Relaxed structures: I-42m Zr3GeO8(001) on Fm-3m MgS(100)

1 cell of Zr3GeO8(001) on 2 of MgS(100), with [100] along [001]; the film is strained by +3.4% and +3.4% in the plane and −1.9% along its normal. The learned potential PET-MAD placed the film on the substrate, for up to three pairs of terminations. DFT then relaxed up to 6 Å on each side of the interface, with the rest of the substrate held and the rest of the film rigid, and the same atoms of each slab alone.

The interface (4 Ge, 14 Mg, 32 O, 14 S and 12 Zr atoms), relaxed in r2SCAN+rVV10:
76
Lattice="3.6629 3.6629 0 -3.6629 3.6629 0 0 0 50.4" pbc="T T F"
S -1.833 5.491 6.62
S 1.83 5.491 6.62
Mg -0.003 3.662 6.804
Mg 3.66 3.662 6.804
Mg 1.831 1.831 9.232
Mg 1.831 5.494 9.232
S -0.001 3.66 9.311
S -0.001 7.323 9.311
Mg 0 0 11.875
S -1.831 1.832 11.875
S 1.831 1.831 11.875
Mg 0 3.663 11.875
S 0 0 14.465
Mg -1.831 1.831 14.465
Mg 1.831 1.831 14.465
S 0 3.663 14.465
Mg 0 0 17.055
S -1.831 1.831 17.055
S 1.831 1.831 17.055
Mg 0 3.663 17.055
S 0.001 0.005 19.64
S 0.001 3.65 19.635
Mg -1.819 5.492 19.678
Mg 1.821 5.492 19.678
Mg 0.002 0.018 22.181
Mg 0.002 3.624 22.167
S -1.794 5.462 22.304
S 1.798 5.462 22.302
O 0.002 3.356 24.116
O 0.003 7.261 24.153
Zr 1.831 3.249 24.991
Zr -1.828 3.252 24.994
O -1.435 5.096 25.848
O 1.454 5.094 25.848
O 0.013 2.957 26.639
O 0.019 7.182 26.683
Zr 0.012 5.09 27.528
Ge 0.014 1.418 27.553
O -2.092 5.085 28.448
O 2.12 5.078 28.447
O 0.012 3.665 29.173
O 0.015 6.488 29.19
Zr -1.818 3.255 30.096
Zr 1.846 3.255 30.099
O -1.408 1.427 31.027
O -2.233 5.081 31.026
O 0.028 3.541 31.738
O -0.008 6.63 31.74
Zr 0.014 1.421 32.661
Ge 0.013 5.085 32.662
O -1.532 5.065 33.584
O 1.557 5.098 33.585
O 0.017 2.839 34.297
O -3.653 3.662 34.297
Zr -1.817 3.255 35.227
Zr 1.845 3.255 35.224
O -1.408 5.089 36.155
O 1.43 5.081 36.154
O -0.008 2.967 36.868
O 0.028 7.204 36.866
Ge 0.013 1.422 37.79
Zr 0.014 5.084 37.789
O -2.106 5.098 38.712
O 2.131 5.065 38.712
O -0.021 3.716 39.478
O -0.006 6.512 39.475
Zr 1.853 3.294 40.35
Zr -1.843 3.389 40.38
O 1.14 1.51 41.196
O 2.022 5.16 41.21
O -0.439 3.583 42.212
O -0.407 6.759 42.194
Zr -0.319 1.514 42.838
Ge -0.369 5.175 43.131
O -2.06 5.19 43.775
O 1.303 5.173 43.757

The strained slab of I-42m Zr3GeO8(001) alone (4 Ge, 32 O and 12 Zr atoms), relaxed in r2SCAN+rVV10:
48
Lattice="3.6629 3.6629 0 -3.6629 3.6629 0 0 0 33.6" pbc="T T F"
O 0.003 3.11 6.961
O 0.003 7.028 6.961
Zr -1.834 3.239 7.863
Zr 1.829 3.236 7.863
O -1.436 5.069 8.696
O 1.456 5.069 8.697
O 0.018 2.962 9.549
O 0.021 7.175 9.551
Ge 0.018 1.407 10.43
Zr 0.014 5.07 10.401
O -2.084 5.071 11.318
O 2.118 5.066 11.316
O 0.015 3.661 12.061
O 0.018 6.481 12.062
Zr -1.815 3.243 12.974
Zr 1.848 3.243 12.976
O -1.406 1.415 13.904
O -2.23 5.07 13.903
O 0.03 3.529 14.616
O -0.005 6.618 14.617
Zr 0.017 1.409 15.538
Ge 0.016 5.073 15.539
O -1.53 5.053 16.461
O 1.56 5.086 16.462
O 0.019 2.827 17.174
O -3.65 3.65 17.174
Zr -1.815 3.243 18.104
Zr 1.848 3.243 18.101
O -1.406 5.078 19.032
O 1.433 5.07 19.031
O -0.005 2.955 19.745
O 0.03 7.192 19.743
Ge 0.016 1.41 20.667
Zr 0.017 5.072 20.666
O -2.103 5.086 21.59
O 2.134 5.053 21.589
O -0.018 3.704 22.356
O -0.003 6.5 22.352
Zr 1.855 3.282 23.227
Zr -1.841 3.377 23.257
O 1.143 1.499 24.073
O 2.025 5.149 24.087
O -0.437 3.571 25.089
O -0.404 6.747 25.071
Zr -0.316 1.502 25.716
Ge -0.366 5.163 26.009
O 1.306 5.161 26.634
O -2.057 5.178 26.652

The interface (4 Ge, 14 Mg, 32 O, 14 S and 12 Zr atoms), relaxed in r2SCAN+rVV10:
76
Lattice="3.6629 3.6629 0 -3.6629 3.6629 0 0 0 50.4" pbc="T T F"
S -1.833 5.491 6.601
S 1.83 5.491 6.601
Mg -0.003 3.662 6.785
Mg 3.66 3.662 6.785
Mg 1.831 1.831 9.213
Mg 1.831 5.494 9.213
S -0.001 3.66 9.293
S -0.001 7.323 9.293
Mg 0 0 11.856
S -1.831 1.832 11.856
S 1.831 1.831 11.856
Mg 0 3.663 11.856
S 0 0 14.446
Mg -1.831 1.831 14.446
Mg 1.831 1.831 14.446
S 0 3.663 14.446
Mg 0 0 17.037
S -1.831 1.831 17.037
S 1.831 1.831 17.037
Mg 0 3.663 17.037
S 0.001 0.027 19.617
S 0.003 3.635 19.622
Mg -1.797 5.493 19.658
Mg 1.799 5.495 19.66
Mg 0 0.063 22.15
Mg 0.007 3.597 22.168
S -1.739 5.49 22.266
S 1.751 5.497 22.292
O 0.02 0.168 24.137
O 0.048 3.49 24.16
Ge 0.06 1.828 24.824
Zr 0.06 5.518 24.977
O -1.509 1.819 25.741
O 1.643 1.764 25.704
O 0.084 4.2 26.64
O 0.064 6.977 26.643
Zr -1.811 3.927 27.471
Zr 1.938 3.988 27.525
O -1.217 2.129 28.385
O 1.591 2.095 28.387
O -3.449 3.684 29.163
O 0.294 4.245 29.182
Zr 0.224 2.135 30.063
Ge 0.222 5.799 30.064
O -1.897 2.149 30.986
O -1.323 5.779 30.986
O 0.219 0.713 31.699
O 0.226 3.553 31.699
Zr -1.608 3.969 32.629
Zr 2.055 3.969 32.626
O -2.023 2.132 33.555
O -1.199 5.804 33.556
O 0.237 0.592 34.268
O 0.201 3.681 34.27
Ge 0.222 2.136 35.191
Zr 0.224 5.798 35.191
O -1.323 2.116 36.114
O 1.766 2.149 36.114
O -3.437 3.553 36.826
O 0.219 4.376 36.826
Zr -1.608 3.969 37.754
Zr 2.055 3.969 37.756
O -1.199 2.141 38.684
O 1.64 2.132 38.683
O -3.454 3.703 39.418
O 0.227 4.234 39.414
Zr 0.221 2.138 40.338
Ge 0.219 5.799 40.304
O -1.891 2.14 41.191
O -1.333 5.791 41.191
O 0.22 0.692 42.038
O 0.223 3.589 42.037
Zr -1.609 3.981 42.873
Zr 2.051 3.981 42.876
O -1.724 2.147 43.789
O -1.496 5.809 43.788

The strained slab of I-42m Zr3GeO8(001) alone (4 Ge, 32 O and 12 Zr atoms), relaxed in r2SCAN+rVV10:
48
Lattice="3.6629 3.6629 0 -3.6629 3.6629 0 0 0 33.6" pbc="T T F"
O -0.002 0.056 6.956
O 0.032 3.43 6.991
Ge 0.022 1.748 7.6
Zr 0.018 5.458 7.884
O -1.552 1.73 8.546
O 1.615 1.666 8.505
O 0.049 4.164 9.539
O 0.024 6.913 9.53
Zr -1.861 3.913 10.325
Zr 1.911 3.985 10.392
O -1.232 2.126 11.235
O 1.575 2.082 11.24
O -3.458 3.68 12.03
O 0.312 4.235 12.064
Zr 0.223 2.132 12.928
Ge 0.221 5.795 12.929
O -1.898 2.145 13.851
O -1.324 5.775 13.851
O 0.218 0.709 14.564
O 0.225 3.549 14.564
Zr -1.609 3.965 15.494
Zr 2.054 3.965 15.491
O -2.025 2.129 16.42
O -1.2 5.8 16.421
O 0.236 0.588 17.133
O 0.2 3.677 17.135
Ge 0.221 2.132 18.056
Zr 0.223 5.795 18.056
O -1.324 2.112 18.979
O 1.765 2.145 18.979
O -3.438 3.549 19.691
O 0.218 4.372 19.691
Zr -1.609 3.965 20.619
Zr 2.054 3.965 20.622
O -1.2 2.137 21.549
O 1.638 2.129 21.548
O -3.455 3.699 22.283
O 0.226 4.23 22.279
Zr 0.22 2.134 23.203
Ge 0.218 5.795 23.169
O -1.892 2.137 24.056
O -1.334 5.787 24.057
O 0.219 0.689 24.903
O 0.222 3.585 24.902
Zr -1.61 3.977 25.738
Zr 2.05 3.978 25.741
O -1.725 2.144 26.654
O -1.497 5.806 26.653
